Relaxed crystal structures

Cs3Mn2Se4 (C2/c), relaxed in r2SCAN:
{"group": "C2/c", "cell": {"a": 15.484, "b": 11.397, "c": 7.324, "beta": 97.42}, "sites": [["Cs", "4e", 0, 0.0916, 0.25], ["Cs", "8f", 0.1218, 0.364, 0.5415], ["Mn", "8f", 0.2176, 0.1249, 0.9523], ["Se", "8f", 0.1309, 0.3005, 0.026], ["Se", "8f", 0.1843, 0.0527, 0.6285]]}

CsMnSe2 (I-4m2), relaxed in r2SCAN:
{"group": "I-4m2", "cell": {"a": 4.042, "c": 14.981}, "sites": [["Cs", "2a", 0, 0, 0], ["Mn", "2c", 0, 0.5, 0.25], ["Se", "4e", 0, 0, 0.3439]]}

CsMnSe2 (I-42d), relaxed in r2SCAN:
{"group": "I-42d", "cell": {"a": 7.778, "c": 8.661}, "sites": [["Cs", "4b", 0, 0, 0.5], ["Mn", "4a", 0, 0, 0], ["Se", "8d", 0.1254, 0.25, 0.125]]}

CsMnTe2 (I-4m2), relaxed in r2SCAN:
{"group": "I-4m2", "cell": {"a": 4.394, "c": 15.743}, "sites": [["Cs", "2a", 0, 0, 0], ["Mn", "2c", 0, 0.5, 0.25], ["Te", "4e", 0, 0, 0.3468]]}

CsMnTe2 (I-4m2), relaxed in HSE06:
{"group": "I-4m2", "cell": {"a": 4.378, "c": 16.305}, "sites": [["Cs", "2a", 0, 0, 0], ["Mn", "2c", 0, 0.5, 0.25], ["Te", "4e", 0, 0, 0.3489]]}

CsMgMnBi2 (I-4m2), relaxed in r2SCAN:
{"group": "I-4m2", "cell": {"a": 4.71, "c": 15.787}, "sites": [["Cs", "2a", 0, 0, 0], ["Mn", "2c", 0, 0.5, 0.25], ["Mg", "2d", 0, 0.5, 0.75], ["Bi", "4e", 0, 0, 0.3564]]}

CsMgMnBi2 (P42/mmc), relaxed in r2SCAN:
{"group": "P4_2/mmc", "cell": {"a": 4.716, "c": 15.734}, "sites": [["Cs", "2c", 0, 0.5, 0], ["Mn", "2e", 0, 0, 0.25], ["Mg", "2f", 0.5, 0.5, 0.25], ["Bi", "4i", 0, 0.5, 0.3565]]}

CsMgMnSb2 (P42/mmc), relaxed in r2SCAN:
{"group": "P4_2/mmc", "cell": {"a": 4.651, "c": 15.466}, "sites": [["Cs", "2c", 0, 0.5, 0], ["Mn", "2e", 0, 0, 0.25], ["Mg", "2f", 0.5, 0.5, 0.25], ["Sb", "4i", 0, 0.5, 0.3515]]}

CsMnCdBi2 (P42/mmc), relaxed in r2SCAN:
{"group": "P4_2/mmc", "cell": {"a": 4.635, "c": 16.304}, "sites": [["Cs", "2c", 0, 0.5, 0], ["Mn", "2e", 0, 0, 0.25], ["Cd", "2f", 0.5, 0.5, 0.25], ["Bi", "4i", 0, 0.5, 0.3589]]}

Cs2CaMgMn2Bi4 (P42/mcm), relaxed in r2SCAN:
{"group": "P4_2/mcm", "cell": {"a": 7.052, "c": 14.69}, "sites": [["Cs", "4i", 0.2493, 0.2493, 0], ["Mg", "2b", 0, 0, 0.25], ["Ca", "2d", 0.5, 0.5, 0.25], ["Mn", "4e", 0, 0.5, 0.25], ["Bi", "8o", 0.2385, 0.2385, 0.3597]]}

Cs5BaMg6Mn6Bi12 (Pmm2), relaxed in r2SCAN:
{"group": "Pmm2", "cell": {"a": 14.138, "b": 15.309, "c": 9.443}, "sites": [["Ba", "1a", 0, 0, 0.2519], ["Cs", "1a", 0, 0, 0.7468], ["Cs", "2e", 0.3375, 0, 0.2526], ["Cs", "2e", 0.3336, 0, 0.7477], ["Ba", "1d", 0.5, 0.5, -0.0011], ["Cs", "1d", 0.5, 0.5, 0.5035], ["Cs", "2f", 0.1613, 0.5, -0.0026], ["Cs", "2f", 0.1659, 0.5, 0.5024], ["Mn", "2g", 0, 0.2484, 0.0025], ["Mn", "2g", 0, 0.2498, 0.4979], ["Mn", "4i", 0.333, 0.2477, 0.0018], ["Mn", "4i", 0.334, 0.2536, 0.4979], ["Mg", "2h", 0.5, 0.2507, 0.2481], ["Mg", "2h", 0.5, 0.2505, 0.7518], ["Mg", "4i", 0.1689, 0.253, 0.2481], ["Mg", "4i", 0.1673, 0.2457, 0.7523], ["Bi", "4i", 0.164, 0.137, 0.006], ["Bi", "4i", 0.1659, 0.141, 0.4945], ["Bi", "2h", 0.5, 0.1401, -0.0002], ["Bi", "2h", 0.5, 0.1444, 0.5], ["Bi", "4i", 0.3359, 0.3636, 0.2433], ["Bi", "4i", 0.3331, 0.3596, 0.7562], ["Bi", "2g", 0, 0.3589, 0.25], ["Bi", "2g", 0, 0.3543, 0.7504]]}

Cs4ScMg3Mn4Bi8 (P42/mmc), relaxed in r2SCAN:
{"group": "P4_2/mmc", "cell": {"a": 9.499, "c": 15.719}, "sites": [["Cs", "4l", 0.2535, 0, 0.5], ["Cs", "4k", 0.2468, 0.5, 0.5], ["Sc", "2e", 0, 0, 0.25], ["Mg", "2f", 0.5, 0.5, 0.25], ["Mg", "4i", 0, 0.5, 0.2517], ["Mn", "8n", 0.2516, 0.2516, 0.25], ["Bi", "8o", 0, 0.2489, 0.3563], ["Bi", "8p", 0.5, 0.2498, 0.3555]]}

Cs5BaMg6Mn6Bi12 (Pmmm), relaxed in r2SCAN:
{"group": "Pmmm", "cell": {"a": 14.159, "b": 4.683, "c": 15.496}, "sites": [["Ba", "1e", 0, 0.5, 0], ["Cs", "2k", 0.3362, 0.5, 0], ["Cs", "1d", 0.5, 0, 0.5], ["Cs", "2j", 0.1667, 0, 0.5], ["Mn", "2q", 0, 0, 0.2442], ["Mn", "4w", 0.3308, 0, 0.2406], ["Mg", "2t", 0.5, 0.5, 0.2465], ["Mg", "4x", 0.1638, 0.5, 0.2416], ["Bi", "4w", 0.1597, 0, 0.1295], ["Bi", "2s", 0.5, 0, 0.137], ["Bi", "2r", 0, 0.5, 0.3526], ["Bi", "4x", 0.3299, 0.5, 0.3496]]}

Cs5BaMg6Mn6Bi12 (Pmm2), relaxed in r2SCAN:
{"group": "Pmm2", "cell": {"a": 14.608, "b": 4.858, "c": 14.288}, "sites": [["Ba", "1b", 0, 0.5, -0.0058], ["Cs", "2f", 0.3311, 0.5, -0.0042], ["Cs", "1c", 0.5, 0, 0.4891], ["Cs", "2e", 0.1699, 0, 0.488], ["Mn", "1a", 0, 0, 0.2292], ["Mn", "2e", 0.3318, 0, 0.2228], ["Mn", "1d", 0.5, 0.5, 0.2234], ["Mn", "2f", 0.1638, 0.5, 0.2261], ["Mg", "1a", 0, 0, 0.7525], ["Mg", "2e", 0.3311, 0, 0.7622], ["Mg", "1d", 0.5, 0.5, 0.7625], ["Mg", "2f", 0.1644, 0.5, 0.7566], ["Bi", "2e", 0.1614, 0, 0.1185], ["Bi", "1c", 0.5, 0, 0.1171], ["Bi", "1b", 0, 0.5, 0.333], ["Bi", "2f", 0.3326, 0.5, 0.3259], ["Bi", "1b", 0, 0.5, 0.6397], ["Bi", "2f", 0.3333, 0.5, 0.6483], ["Bi", "2e", 0.1594, 0, 0.881], ["Bi", "1c", 0.5, 0, 0.8821]]}
